Relaxed structures from a DFT study of randomly placed Al vacancies in Al2Ti (Cmmm); 6.2 per 100 lattice sites, or 9% of the Al sites

They can include metastable forms, forms that only their symmetry keeps from distorting, and reference structures, such as a clean host or a free molecule. Many lattices were held, and may come from another functional. Learned potentials proposed many of the starting structures, and made any amorphous part.

A periodic cell (116 Al and 64 Ti atoms), relaxed in PBEsol with the lattice free:
180
Lattice="-1.9279 -6.0084 11.8811 -13.523 6.0117 -0.0029 -3.8606 -12.0127 -7.9195" pbc="T T T"
Al -11.59 -8.079 -5.965
Al -3.876 -12.025 -5.939
Al -9.663 -9.971 -5.921
Al -5.799 -9.961 -5.943
Al -7.728 -8.08 -5.931
Al -13.513 -6.003 -5.948
Al -9.656 -6.006 -5.937
Al -15.437 -3.934 -5.938
Ti -11.605 -10.105 -3.96
Ti -7.739 -10.088 -3.98
Ti -3.845 -10.113 -3.969
Ti -17.402 -7.889 -3.95
Ti -13.514 -7.894 -3.951
Ti -5.798 -7.915 -3.962
Ti -11.597 -1.86 -3.96
Al -5.821 -11.974 -3.948
Ti -9.653 -7.923 -3.942
Al -15.451 -6.004 -3.947
Al -11.578 -6.007 -3.949
Al -7.722 -6.009 -3.934
Al -3.872 -6.012 -3.929
Ti -13.52 -4.108 -3.95
Ti -9.65 -4.112 -3.935
Ti -15.445 -1.877 -3.947
Al -5.806 -14.092 -1.992
Al -7.778 -12.003 -2.03
Al -3.893 -11.982 -1.973
Al -13.513 -9.964 -1.977
Al -9.655 -9.981 -2.008
Al -15.451 -8.066 -1.951
Al -11.582 -8.078 -1.972
Al -7.668 -8.129 -1.963
Al -3.912 -8.101 -1.962
Al -1.938 -5.976 -1.959
Al -15.463 -3.943 -1.968
Al -11.584 -3.922 -1.973
Al -7.678 -3.876 -1.984
Al -13.525 -2.051 -1.953
Al -9.642 -2.019 -2.004
Al -11.604 0.064 -1.981
Al -13.494 -6.002 -1.95
Al -9.628 -6.007 -1.936
Al -5.822 -6.013 -1.947
Al -3.906 -3.91 -1.937
Al -5.786 -0.053 -0.05
Ti -7.733 -13.9 -0.027
Al -13.51 -12.148 -0.012
Al -9.656 -12.022 0.014
Al -5.807 -11.971 -0.04
Ti -15.429 -10.127 -0.007
Ti -11.593 -10.147 -0.011
Ti -7.759 -10.114 -0.006
Ti -3.826 -10.109 0.022
Ti -9.653 -7.965 -0.009
Ti -17.427 -7.912 -0.016
Ti -13.478 -7.912 0.006
Al -15.448 -6.052 0.032
Al -3.875 -5.958 0.027
Ti -13.511 -4.104 0.005
Ti -5.843 -4.107 0.012
Ti -1.934 -4.083 0.026
Ti -9.649 -4.04 -0.016
Ti -15.482 -1.889 -0.001
Ti -11.561 -1.88 -0.016
Ti -7.75 -1.898 0.009
Ti -3.821 -1.897 -0.016
Al -13.528 0.01 0.004
Al -9.638 0.021 0.003
Al -1.943 0.048 -0.016
Ti -11.579 1.909 0.019
Ti -7.704 1.899 0.003
Ti -13.541 4.118 0.009
Ti -9.698 4.096 0.001
Ti -5.804 -7.891 0.059
Al -11.524 -5.996 0.087
Al -7.779 -6.006 0.069
Al -5.801 -9.957 1.947
Al -5.748 -2.115 1.941
Al -9.603 -14.128 1.993
Al -5.832 -14.12 1.968
Al -11.608 -12.056 1.977
Al -15.434 -12.049 1.969
Al -7.721 -12.025 1.975
Al -17.345 -9.92 1.969
Al -13.548 -9.911 1.968
Al -9.668 -9.946 1.986
Al -11.556 -8.053 1.982
Al -3.847 -8.066 1.988
Al -7.773 -8.033 1.99
Al -17.366 -6.038 1.967
Al -13.546 -6.022 1.98
Al -5.767 -5.959 2.019
Al -1.959 -6.009 1.991
Al -7.764 -3.972 1.977
Al -15.399 -3.883 1.984
Al -11.589 -3.915 1.979
Al -9.663 -2.062 1.99
Al -1.974 -2.081 1.988
Al -11.613 -0.023 1.975
Al -7.636 -0.004 2.012
Al -3.928 -0.015 2.014
Al -9.658 2.042 1.988
Al -13.537 2.069 1.972
Al -11.596 3.94 1.991
Al -13.521 -12.071 3.918
Al -17.387 -12.01 3.939
Al -5.789 -12.023 3.95
Ti -3.862 -10.125 3.937
Ti -5.805 -7.94 3.929
Al -15.45 -6.047 3.925
Al -11.522 -5.983 3.877
Ti -5.83 -4.026 3.941
Ti -7.688 -1.926 3.917
Al -13.526 -0.044 3.921
Ti -9.694 -16.128 3.974
Ti -5.762 -16.11 3.985
Ti -11.551 -13.929 3.973
Ti -7.717 -13.917 3.979
Al -9.652 -12.021 3.952
Ti -15.439 -10.115 3.953
Ti -11.596 -10.13 3.957
Ti -7.719 -10.124 3.962
Ti -17.409 -7.915 3.953
Ti -13.478 -7.905 3.959
Ti -9.646 -7.944 3.979
Al -7.72 -5.992 3.98
Al -3.917 -5.965 4.006
Ti -13.513 -4.101 3.952
Ti -1.924 -4.116 3.963
Ti -9.629 -4.034 3.983
Ti -15.503 -1.889 3.981
Ti -11.578 -1.906 3.956
Ti -3.853 -1.923 3.961
Al -9.628 -0.051 3.979
Ti -11.581 1.879 3.956
Al -3.865 -12.011 5.942
Al -13.516 -9.943 5.944
Al -5.788 -9.921 5.936
Al -15.443 -8.051 5.92
Al -11.589 -8.065 5.937
Al -3.92 -8.012 5.938
Al -13.489 -5.98 5.916
Al -9.657 -5.982 5.906
Al -3.907 -3.964 5.937
Al -15.473 -3.927 5.947
Al -11.543 -3.882 5.917
Al -7.711 -3.938 5.935
Al -13.519 -2.056 5.906
Al -5.794 -2.066 5.904
Al -15.449 0.006 5.934
Al -11.557 -0.03 5.939
Al -7.678 -0.027 5.897
Al -13.504 2.042 5.93
Al -5.784 -14.086 5.956
Al -7.72 -12.018 5.951
Al -9.646 -9.938 5.951
Al -7.675 -8.038 5.954
Ti -7.71 -10.118 7.928
Ti -3.904 -10.103 7.931
Ti -5.767 -7.969 7.948
Ti -9.659 -7.892 7.877
Al -11.568 -5.973 7.911
Al -7.678 -6.012 7.866
Al -3.907 -5.972 7.88
Al -15.454 -5.935 7.948
Ti -13.486 -4.083 7.887
Ti -9.631 -4.058 7.891
Ti -1.916 -4.101 7.889
Ti -5.819 -4.043 7.914
Ti -15.472 -1.884 7.891
Ti -11.635 -1.923 7.909
Ti -7.671 -1.928 7.914
Al -13.521 0.002 7.928
Al -3.821 -8.111 9.905
Al -9.595 -6.016 9.869
Al -5.79 -6 9.864
Al -1.973 -5.967 9.887
Al -11.542 -3.902 9.897
Al -7.748 -3.904 9.896
Al -13.581 -2.102 9.898

A periodic cell (116 Al and 64 Ti atoms), relaxed in PBEsol with the lattice free:
180
Lattice="-9.6705 6.0362 -7.8651 -5.8043 6.0377 11.8013 7.7341 12.0683 -3.9326" pbc="T T T"
Al -3.863 16.024 -9.833
Al -1.914 18.109 -9.836
Ti -7.73 10.172 -7.896
Al -5.793 12.074 -7.898
Al -1.917 12.068 -7.897
Ti -3.854 13.963 -7.875
Ti 0.017 13.954 -7.911
Ti -1.913 16.218 -7.858
Al -3.866 18.104 -7.869
Al -5.805 6.048 -5.859
Al -7.749 8.126 -5.906
Al -3.863 8.109 -5.874
Al -5.805 10.004 -5.906
Al -1.91 9.977 -5.906
Al -7.749 12.083 -5.91
Al -3.856 12.068 -5.898
Al 0.028 12.064 -5.925
Al -5.805 14.148 -5.898
Al -1.911 14.159 -5.897
Al 1.937 14.169 -5.917
Al -3.865 16.021 -5.888
Al 0.039 16.052 -5.887
Al -5.798 18.102 -5.883
Al -1.949 18.116 -5.882
Al -3.886 20.2 -5.894
Ti 3.871 10.185 -3.96
Al 1.94 12.062 -3.956
Al 5.81 12.076 -3.962
Ti -5.784 4.118 -3.923
Al -7.682 6.051 -3.854
Ti -9.665 7.933 -3.925
Ti -1.9 7.929 -3.934
Ti -5.83 8.014 -3.927
Ti 1.921 7.952 -3.94
Ti -7.736 10.188 -3.926
Ti -3.884 10.161 -3.923
Ti 0.001 10.164 -3.92
Al -9.671 12.074 -3.929
Al -5.811 12.069 -3.91
Al -1.947 12.054 -3.905
Ti -7.74 13.958 -3.899
Ti -3.867 13.96 -3.916
Ti 0.007 13.954 -3.921
Ti 3.867 13.965 -3.946
Ti -5.796 16.216 -3.896
Ti -1.914 16.223 -3.918
Ti 1.939 16.176 -3.915
Al -3.864 18.11 -3.881
Ti -5.804 19.982 -3.885
Al -3.915 6.1 -3.824
Al -1.913 2.143 -1.989
Al -3.9 4.008 -1.952
Al 1.905 6.004 -2.023
Al -1.917 6.053 -1.97
Al -7.716 8.107 -1.955
Al -0.014 8.096 -1.981
Al 3.866 8.098 -1.983
Al 1.935 9.986 -1.97
Al -0.024 12.04 -1.956
Al 3.87 12.063 -1.975
Al -1.936 14.13 -1.965
Al 1.928 14.13 -1.964
Al -5.808 22.071 -1.988
Al -1.991 9.941 -1.932
Al -9.658 10.002 -1.935
Al -5.786 9.971 -1.948
Al -7.716 12.065 -1.855
Al -3.941 12.055 -1.896
Al -9.68 14.136 -1.942
Al -5.788 14.138 -1.941
Al -7.726 16.027 -1.931
Al -3.847 16.042 -1.938
Al -0.006 16.025 -1.949
Al -1.947 18.113 -1.864
Al -7.735 20.165 -1.928
Al -3.856 20.172 -1.926
Al -5.803 18.097 -1.828
Al -3.931 6.101 -0.078
Ti -0.006 1.914 -0.025
Ti -1.984 4.142 -0.014
Al -0.015 5.997 -0.029
Al -7.689 6.062 -0.024
Ti -1.929 7.941 -0.007
Ti 1.921 7.919 -0.03
Ti -9.671 7.952 0.019
Ti -5.833 8.038 0.042
Ti -3.916 10.115 0.022
Ti 0.004 10.141 0.004
Ti -11.647 10.155 -0.011
Ti -7.703 10.151 0.034
Ti 3.864 10.173 0.003
Al -1.976 11.999 0.036
Al 1.917 12.054 0.016
Ti -0.029 13.935 -0.004
Ti 3.855 13.949 -0.005
Ti -11.654 13.996 -0.004
Ti -7.731 14.027 0.003
Ti -3.826 14.01 0.022
Ti -9.713 16.142 -0.012
Ti -5.776 16.122 0.016
Ti -1.911 16.146 0.027
Ti 1.907 16.156 0.014
Ti -5.786 20.058 0.005
Ti -7.74 22.241 -0.028
Al -0.013 18.119 0.181
Al -5.791 18.104 1.834
Al -0.015 3.97 1.939
Al -9.68 10.034 1.932
Al -11.586 12.085 1.902
Al -7.709 12.092 1.885
Al -7.738 16.029 1.943
Al -9.607 18.106 1.885
Al -7.738 20.177 1.929
Al -3.839 20.16 1.944
Al -1.937 2.089 1.961
Al -3.881 3.969 1.979
Al -1.986 6.042 1.966
Al -5.824 6.056 2.003
Al -7.757 8.125 2
Al -3.838 8.141 1.97
Al -0.037 8.129 1.97
Al -5.798 10.034 1.982
Al 1.921 9.984 1.98
Al -3.901 12.042 1.979
Al -0.063 12.02 1.994
Al -9.68 14.132 1.951
Al -5.783 14.126 1.972
Al -1.923 14.15 1.992
Al 1.912 14.142 1.98
Al -11.609 16.036 1.966
Al -0.001 16.026 1.973
Al -3.834 16.058 1.957
Al -5.794 22.061 1.976
Al 0.021 18.141 3.73
Al -3.807 18.112 3.805
Ti -1.945 7.933 3.945
Ti -5.816 8.005 3.935
Ti -3.887 10.092 3.935
Ti -11.595 10.176 3.934
Ti -7.75 10.204 3.902
Al -13.541 12.078 3.893
Al -9.675 12.082 3.918
Ti -11.611 13.969 3.946
Ti -7.734 13.963 3.928
Ti -3.871 13.983 3.938
Ti -9.667 16.218 3.922
Ti -5.782 16.221 3.882
Ti -1.924 16.165 3.909
Ti 1.919 16.154 3.924
Ti -1.925 20.068 3.903
Ti -1.948 4.147 3.952
Al -3.927 6.043 4.023
Ti -9.645 8.007 3.955
Ti 0.012 10.154 3.97
Al -5.773 12.039 4.03
Al -1.986 12.01 3.988
Al 1.943 12.058 3.956
Ti -0.017 13.93 3.975
Al -1.895 18.123 5.816
Al -3.914 3.972 5.901
Al -1.873 6.043 5.95
Al -3.933 8.131 5.895
Al -7.704 8.176 5.896
Al -9.656 10.009 5.91
Al -1.969 9.996 5.873
Al -7.762 12.059 5.918
Al -5.773 14.099 5.903
Al -1.973 14.101 5.9
Al -3.869 16 5.878
Al -0.013 16.017 5.867
Al 0.087 12.053 5.967
Al -3.934 6.062 7.783
Al -5.771 11.958 7.778
Al -1.958 12.058 7.793
Ti -0.04 14.005 7.849
Ti -5.808 8.094 7.855
Ti -3.816 10.115 7.856
Ti -7.779 10.191 7.904
Al -5.842 6.064 9.744
Al -3.912 8.157 9.824

A periodic cell (116 Al and 64 Ti atoms), relaxed in PBEsol with the lattice free:
180
Lattice="-1.9341 6.008 -11.8694 -0.0029 -12.0165 -7.9127 -15.4877 -0.004 0.0004" pbc="T T T"
Al -5.846 -6.026 -17.857
Al -9.68 -6.072 -17.827
Al -13.529 -6.042 -17.798
Al -1.944 -6.014 -17.82
Al -15.477 -3.98 -17.788
Al -11.604 -3.953 -17.802
Al -7.756 -3.958 -17.825
Al -3.884 -3.978 -17.823
Ti -5.856 -7.911 -15.866
Al -11.602 -6.038 -15.861
Ti -13.575 -7.903 -15.804
Ti -9.666 -7.928 -15.782
Ti -1.895 -7.903 -15.841
Al -3.881 -6.072 -15.81
Al -15.469 -5.955 -15.773
Al -7.773 -6.012 -15.821
Ti -13.502 -4.103 -15.801
Ti -9.687 -4.111 -15.836
Ti -5.815 -4.14 -15.833
Ti -1.974 -4.126 -15.829
Ti -15.474 -1.932 -15.828
Ti -11.612 -1.908 -15.827
Ti -7.768 -1.894 -15.823
Ti -3.863 -1.907 -15.82
Al -17.411 -0.012 -15.805
Al -13.557 -0.011 -15.819
Al -5.803 -0.009 -15.818
Al -5.8 -6.045 -13.852
Al -7.776 -3.953 -13.851
Al -13.603 2.102 -13.851
Al -5.768 2.101 -13.857
Al -15.484 -8.054 -13.835
Al -11.633 -8.06 -13.849
Al -7.749 -8.05 -13.842
Al -9.802 -5.971 -13.808
Al -1.937 -6.01 -13.847
Al -13.44 -5.948 -13.816
Al -3.873 -3.954 -13.844
Al -13.525 -2.15 -13.84
Al -9.733 -2.093 -13.847
Al -5.824 -2.07 -13.847
Al -1.884 -2.129 -13.846
Al -15.482 -0.015 -13.846
Al -11.622 0.044 -13.85
Al -7.772 0.03 -13.847
Al -3.84 -0.002 -13.844
Al -1.929 2.141 -13.842
Ti -13.551 -7.893 -11.878
Ti -9.695 -7.934 -11.878
Ti -5.857 -7.896 -11.853
Ti -1.888 -7.895 -11.867
Al -3.876 -6.065 -11.896
Al -7.807 -5.995 -11.868
Al -15.426 -5.931 -11.909
Ti -13.4 -4.061 -11.851
Ti -5.834 -4.132 -11.876
Ti -1.952 -4.119 -11.867
Ti -9.73 -4.041 -11.861
Ti -15.454 -1.927 -11.866
Ti -11.595 -1.857 -11.87
Ti -7.793 -1.879 -11.877
Ti -3.869 -1.899 -11.872
Al -13.549 0.002 -11.874
Al -5.811 -0.01 -11.876
Al -1.919 -0.007 -11.882
Al -9.697 0.155 -11.881
Ti -15.484 1.907 -11.858
Ti -11.672 1.935 -11.887
Ti -7.703 1.919 -11.862
Ti -3.875 1.895 -11.854
Ti -9.647 4.046 -11.937
Ti -5.847 4.027 -11.86
Ti -13.539 4.075 -11.877
Ti -1.937 4.089 -11.872
Al -11.598 5.93 -11.837
Al -13.548 -9.965 -9.881
Al -9.693 -9.982 -9.911
Al -5.79 -9.964 -9.894
Al -1.954 -9.979 -9.895
Al -15.469 -8.068 -9.888
Al -11.622 -8.081 -9.902
Al -7.768 -8.077 -9.882
Al -3.871 -8.096 -9.919
Al -13.452 -5.99 -9.928
Al -9.796 -5.975 -9.94
Al -5.823 -6.005 -9.898
Al -1.924 -6.005 -9.908
Al -15.446 -3.947 -9.92
Al -7.779 -3.934 -9.895
Al -3.883 -3.945 -9.893
Al -13.48 -2.1 -9.889
Al -9.728 -2.08 -9.892
Al -5.828 -2.062 -9.887
Al -1.927 -2.076 -9.892
Al -15.454 -0.007 -9.892
Al -7.79 0.026 -9.889
Al -3.869 -0.002 -9.886
Al -11.593 0.054 -9.883
Al -13.491 2.116 -9.875
Al -5.823 2.053 -9.876
Al -1.927 2.072 -9.889
Al -7.832 3.884 -9.899
Al -3.877 3.94 -9.891
Al -15.463 3.959 -9.904
Ti -15.492 -10.146 -7.922
Ti -11.601 -10.15 -7.908
Ti -7.751 -10.143 -7.926
Ti -3.872 -10.093 -7.931
Ti -13.539 -7.912 -7.905
Ti -9.7 -7.904 -7.927
Ti -5.807 -7.896 -7.923
Ti -1.938 -7.901 -7.921
Al -15.472 -6.019 -7.934
Al -11.619 -5.97 -7.929
Al -7.766 -6.01 -7.929
Al -3.872 -6.008 -7.929
Ti -13.565 -4.109 -7.917
Ti -9.677 -4.098 -7.908
Ti -5.824 -4.12 -7.918
Ti -1.922 -4.121 -7.924
Ti -15.476 -1.894 -7.904
Ti -11.6 -1.894 -7.898
Ti -7.77 -1.877 -7.899
Ti -3.868 -1.878 -7.894
Al -13.537 0.005 -7.885
Al -5.817 0.007 -7.882
Al -1.934 0.01 -7.892
Al -9.688 0.061 -7.93
Ti -15.484 1.901 -7.913
Ti -11.639 1.917 -7.855
Ti -7.726 1.91 -7.88
Ti -3.874 1.903 -7.906
Al -11.623 -3.94 -5.962
Al -15.488 -8.107 -5.937
Al -11.615 -8.087 -5.933
Al -7.747 -8.072 -5.943
Al -3.875 -8.092 -5.931
Al -13.555 -6.019 -5.931
Al -9.685 -6.013 -5.933
Al -5.815 -6.015 -5.937
Al -1.929 -6.013 -5.934
Al -15.49 -3.938 -5.929
Al -7.745 -3.942 -5.919
Al -3.866 -3.943 -5.948
Al -13.552 -2.058 -5.91
Al -5.816 -2.061 -5.933
Al -1.94 -2.064 -5.908
Al -9.67 -2.031 -5.914
Al -15.517 0.011 -5.903
Al -11.557 0.007 -5.88
Al -7.774 0.005 -5.869
Al -3.874 0.02 -5.886
Al -13.563 2.051 -5.918
Al -9.676 2.06 -5.921
Al -5.764 2.123 -5.917
Al -1.971 2.118 -5.918
Ti -13.554 -4.108 -3.967
Ti -9.72 -4.073 -3.975
Ti -5.778 -4.109 -3.983
Ti -1.933 -4.11 -3.958
Ti -11.593 -1.94 -3.979
Ti -3.907 -1.949 -3.955
Ti -11.638 1.946 -3.965
Ti -7.718 1.915 -3.954
Ti -3.873 1.951 -3.959
Al -7.76 -5.95 -3.922
Ti -15.5 -1.918 -3.923
Ti -7.719 -1.94 -3.947
Al -13.523 -0.048 -3.919
Al -5.782 -0.004 -3.879
Al -1.981 -0.028 -3.863
Ti -15.48 1.883 -3.935
Al -9.653 -2.116 -1.986
Al -5.819 -2.11 -1.996
Al -15.477 -0.064 -1.974
Al -11.542 -0.034 -2.023
Al -7.83 -0.022 -2.027
Al -13.534 -0.057 -0.051
Al -1.984 -0.055 -0.094
Al -5.776 -0.032 -0.115
